Relaxed crystal structures

ZrNBr (P-3m1), relaxed in r2SCAN+rVV10:
{"group": "P-3m1", "cell": {"a": 3.64, "c": 10.281}, "sites": [["Br", "2c", 0, 0, 0.1813], ["Zr", "2d", "1/3", "2/3", 0.3736], ["N", "2d", "1/3", "2/3", 0.5839]]}

Zr2AlN (P-3m1), relaxed in r2SCAN+rVV10:
{"group": "P-3m1", "cell": {"a": 3.198, "c": 7.381}, "sites": [["N", "1a", 0, 0, 0], ["Zr", "2d", "1/3", "2/3", 0.1756], ["Al", "1b", 0, 0, 0.5]]}

MnZr2NS2 (P-3m1), relaxed in r2SCAN+rVV10:
{"group": "P-3m1", "cell": {"a": 3.469, "c": 8.92}, "sites": [["N", "1a", 0, 0, 0], ["Zr", "2d", "1/3", "2/3", 0.1272], ["S", "2d", "1/3", "2/3", 0.6733], ["Mn", "1b", 0, 0, 0.5]]}

Ca2ZrN2 (P-3m1), relaxed in r2SCAN+rVV10:
{"group": "P-3m1", "cell": {"a": 3.347, "c": 8.863}, "sites": [["Zr", "1a", 0, 0, 0], ["N", "2d", "1/3", "2/3", 0.1405], ["Ca", "2d", "1/3", "2/3", 0.6968]]}

ZrNF (P-3m1), relaxed in r2SCAN+rVV10:
{"group": "P-3m1", "cell": {"a": 3.546, "c": 8.013}, "sites": [["F", "2c", 0, 0, 0.1833], ["Zr", "2d", "1/3", "2/3", 0.3369], ["N", "2d", "1/3", "2/3", 0.6047]]}

Mn2ZrN2 (C2/m), relaxed in r2SCAN+rVV10:
{"group": "C2/m", "cell": {"a": 5.345, "b": 3.163, "c": 7.354, "beta": 102.63}, "sites": [["Mn", "4i", 0.241, 0, 0.6552], ["Zr", "2a", 0, 0, 0], ["N", "4i", 0.3908, 0, 0.1846]]}

ZrNS (P-3m1), relaxed in r2SCAN+rVV10:
{"group": "P-3m1", "cell": {"a": 3.649, "c": 8.208}, "sites": [["S", "2c", 0, 0, 0.1247], ["Zr", "2d", "1/3", "2/3", 0.3389], ["N", "2d", "1/3", "2/3", 0.6057]]}

Zr2N2S (P-3m1), relaxed in LDA:
{"group": "P-3m1", "cell": {"a": 3.57, "c": 6.323}, "sites": [["S", "1a", 0, 0, 0], ["Zr", "2d", "1/3", "2/3", 0.2945], ["N", "2d", "1/3", "2/3", 0.6352]]}

Zr2Mn2N (P-3m1), relaxed in r2SCAN+rVV10:
{"group": "P-3m1", "cell": {"a": 3.188, "c": 9.165}, "sites": [["N", "1a", 0, 0, 0], ["Zr", "2d", "1/3", "2/3", 0.144], ["Mn", "2d", "1/3", "2/3", 0.6037]]}

Zr2NS (P-3m1), relaxed in r2SCAN+rVV10:
{"group": "P-3m1", "cell": {"a": 3.309, "c": 6.252}, "sites": [["N", "1a", 0, 0, 0], ["Zr", "2d", "1/3", "2/3", 0.2071], ["S", "1b", 0, 0, 0.5]]}

Zr2N2Se (P-3m1), relaxed in r2SCAN+rVV10:
{"group": "P-3m1", "cell": {"a": 3.64, "c": 6.637}, "sites": [["Se", "1a", 0, 0, 0], ["Zr", "2d", "1/3", "2/3", 0.3039], ["N", "2d", "1/3", "2/3", 0.631]]}
